Relaxed surfaces of Ru5Zr2Ga2 (Cmcm)

Miller indices refer to the conventional cell with roughly a = 4.4 Å, b = 28.4 Å, c = 4.4 Å. A slab's termination, or an adsorbate's site, needn't be the most stable one. Unless it was free, the lattice is the bulk crystal's, which may come from another functional.

A (191) slab with N added as an adsorbate (16 Ga, 1 N, 40 Ru and 16 Zr atoms), relaxed in RPBE with the first 36 atoms held:
73
Lattice="6.291 0 0 1.554 20.1486 0 0 0 21.8226" pbc="T T F"
Ga 3.934 4.258 6.015
Zr 0.822 8.609 6.039
Zr 0.772 4.245 6.081
Ru 2.51 6.515 6.215
Ru 5.357 6.536 6.248
Ga 3.909 8.786 6.193
Zr 2.334 19.906 6.248
Ga 5.476 19.942 6.196
Ru 2.454 2.042 6.297
Ru 5.398 2.046 6.285
Ga 5.476 15.312 6.374
Zr 2.336 15.496 6.381
Ru 4.047 17.637 6.436
Ru 6.902 17.643 6.434
Ru 5.59 10.831 6.637
Ru 3.906 12.999 6.705
Ru 7.048 13.024 6.699
Ru 2.279 10.899 6.765
Ga 0.808 6.506 8.229
Ru 2.344 4.339 8.308
Ru 5.517 4.353 8.324
Ga 0.776 2.078 8.374
Zr 3.887 6.606 8.405
Ru 3.884 19.993 8.449
Ru 7.076 19.988 8.448
Zr 3.936 2.078 8.473
Ru 5.683 8.786 8.477
Ga 2.329 17.767 8.532
Ru 2.146 8.88 8.562
Ru 3.862 15.524 8.595
Ru 7.08 15.518 8.591
Zr 5.476 17.768 8.646
Ru 4.035 10.901 8.714
Ru 6.905 11.033 8.793
Ga 2.33 13.295 8.767
Zr 5.447 13.392 8.806
Zr 0.812 4.289 10.513
Ru 5.652 6.648 10.521
Ga 3.929 4.376 10.568
Ru 2.218 6.782 10.602
Zr 2.336 20.056 10.628
Ga 5.482 20.059 10.682
Ru 2.392 2.127 10.784
Ru 5.471 2.132 10.785
Ru 4.112 8.8 10.764
Ru 6.86 8.898 10.843
Zr 2.37 11.068 10.913
Zr 2.321 15.599 10.857
Ru 3.929 17.868 10.922
Ru 7.025 17.874 10.926
Ru 3.909 13.335 11.01
Ru 7.034 13.322 10.994
Ga 5.482 15.61 10.96
Ga 5.448 11.172 11.094
Ru 2.345 4.688 12.624
Ru 5.512 4.66 12.627
Ru 3.979 6.778 12.552
Ru 0.656 6.873 12.687
Ru 2.048 0.047 13.026
Ru 5.807 0.034 13.027
Zr 3.925 2.262 12.987
Ga 0.78 2.465 12.977
Ru 3.818 15.621 13.033
Ru 7.137 15.618 13.046
Ga 2.349 8.886 13.123
Ru 0.903 11.14 13.076
Ru 3.741 11.158 13.106
Ga 2.337 17.798 13.148
Zr 5.477 17.901 13.135
Zr 5.488 13.407 13.236
Zr 5.433 9.069 13.289
Ga 2.323 13.417 13.292
N 3.928 0.037 13.564

A (191) slab with N added as an adsorbate (16 Ga, 1 N, 40 Ru and 16 Zr atoms), relaxed in RPBE with the first 36 atoms held:
73
Lattice="6.291 0 0 1.554 20.1486 0 0 0 21.8226" pbc="T T F"
Ga 3.934 4.258 6.015
Zr 0.822 8.609 6.039
Zr 0.772 4.245 6.081
Ru 2.51 6.515 6.215
Ru 5.357 6.536 6.248
Ga 3.909 8.786 6.193
Zr 2.334 19.906 6.248
Ga 5.476 19.942 6.196
Ru 2.454 2.042 6.297
Ru 5.398 2.046 6.285
Ga 5.476 15.312 6.374
Zr 2.336 15.496 6.381
Ru 4.047 17.637 6.436
Ru 6.902 17.643 6.434
Ru 5.59 10.831 6.637
Ru 3.906 12.999 6.705
Ru 7.048 13.024 6.699
Ru 2.279 10.899 6.765
Ga 0.808 6.506 8.229
Ru 2.344 4.339 8.308
Ru 5.517 4.353 8.324
Ga 0.776 2.078 8.374
Zr 3.887 6.606 8.405
Ru 3.884 19.993 8.449
Ru 7.076 19.988 8.448
Zr 3.936 2.078 8.473
Ru 5.683 8.786 8.477
Ga 2.329 17.767 8.532
Ru 2.146 8.88 8.562
Ru 3.862 15.524 8.595
Ru 7.08 15.518 8.591
Zr 5.476 17.768 8.646
Ru 4.035 10.901 8.714
Ru 6.905 11.033 8.793
Ga 2.33 13.295 8.767
Zr 5.447 13.392 8.806
Zr 0.81 4.298 10.469
Ga 3.92 4.384 10.522
Ru 5.642 6.623 10.544
Ru 2.232 6.763 10.627
Ru 4.11 8.793 10.74
Zr 2.333 20.058 10.656
Ru 2.399 2.173 10.762
Ru 5.462 2.182 10.761
Zr 2.319 15.594 10.849
Ga 5.48 20.061 10.804
Ru 6.847 8.869 10.854
Zr 2.37 11.059 10.907
Ga 5.48 15.6 10.944
Ru 3.924 17.831 10.87
Ru 7.026 17.835 10.872
Ru 3.912 13.332 11.01
Ru 7.03 13.32 10.994
Ga 5.452 11.166 11.097
Ru 4.007 6.905 12.587
Ru 2.361 4.705 12.729
Ru 5.456 4.656 12.712
Ru 0.653 6.835 12.696
Ga 0.776 2.332 12.892
Ru 3.702 20.141 12.897
Ru 7.248 20.137 12.899
Zr 3.921 2.032 13.045
Ru 3.817 15.622 13.023
Ru 7.133 15.627 13.037
Ga 2.332 8.907 13.116
Ru 0.921 11.167 13.077
Ru 3.737 11.195 13.111
Ga 2.334 17.826 13.126
Zr 5.475 17.926 13.076
Zr 5.487 13.425 13.242
Zr 5.43 9.104 13.293
Ga 2.32 13.441 13.31
N 3.899 4.175 13.682

A (191) slab (16 Ga, 40 Ru and 16 Zr atoms), relaxed in RPBE with the first 36 atoms held:
72
Lattice="6.291 0 0 1.554 20.1486 0 0 0 21.8226" pbc="T T F"
Ga 3.934 4.258 6.015
Zr 0.822 8.609 6.039
Zr 0.772 4.245 6.081
Ru 2.51 6.515 6.215
Ru 5.357 6.536 6.248
Ga 3.909 8.786 6.193
Zr 2.334 19.906 6.248
Ga 5.476 19.942 6.196
Ru 2.454 2.042 6.297
Ru 5.398 2.046 6.285
Ga 5.476 15.312 6.374
Zr 2.336 15.496 6.381
Ru 4.047 17.637 6.436
Ru 6.902 17.643 6.434
Ru 5.59 10.831 6.637
Ru 3.906 12.999 6.705
Ru 7.048 13.024 6.699
Ru 2.279 10.899 6.765
Ga 0.808 6.506 8.229
Ru 2.344 4.339 8.308
Ru 5.517 4.353 8.324
Ga 0.776 2.078 8.374
Zr 3.887 6.606 8.405
Ru 3.884 19.993 8.449
Ru 7.076 19.988 8.448
Zr 3.936 2.078 8.473
Ru 5.683 8.786 8.477
Ga 2.329 17.767 8.532
Ru 2.146 8.88 8.562
Ru 3.862 15.524 8.595
Ru 7.08 15.518 8.591
Zr 5.476 17.768 8.646
Ru 4.035 10.901 8.714
Ru 6.905 11.033 8.793
Ga 2.33 13.295 8.767
Zr 5.447 13.392 8.806
Zr 0.81 4.287 10.516
Ru 5.643 6.647 10.532
Ga 3.927 4.381 10.557
Ru 2.22 6.777 10.606
Ru 2.394 2.154 10.727
Ru 5.469 2.16 10.732
Zr 2.335 20.059 10.675
Ru 4.109 8.8 10.764
Ru 6.864 8.892 10.847
Ga 5.483 20.063 10.798
Zr 2.369 11.075 10.918
Zr 2.322 15.603 10.851
Ru 3.93 17.837 10.873
Ru 7.025 17.84 10.873
Ru 3.913 13.341 11.014
Ru 7.032 13.328 10.997
Ga 5.482 15.603 10.952
Ga 5.45 11.175 11.097
Ru 2.349 4.687 12.618
Ru 5.502 4.663 12.623
Ru 3.973 6.781 12.557
Ru 0.671 6.854 12.685
Ru 2.204 0.049 12.89
Ru 5.654 0.045 12.89
Zr 3.921 2.181 12.942
Ga 0.783 2.376 12.951
Ru 3.805 15.64 13.029
Ru 7.151 15.639 13.041
Ga 2.347 8.9 13.141
Ru 0.903 11.152 13.079
Ru 3.746 11.17 13.109
Ga 2.336 17.889 13.121
Zr 5.479 17.928 13.072
Zr 5.488 13.442 13.238
Zr 5.436 9.076 13.283
Ga 2.325 13.427 13.298
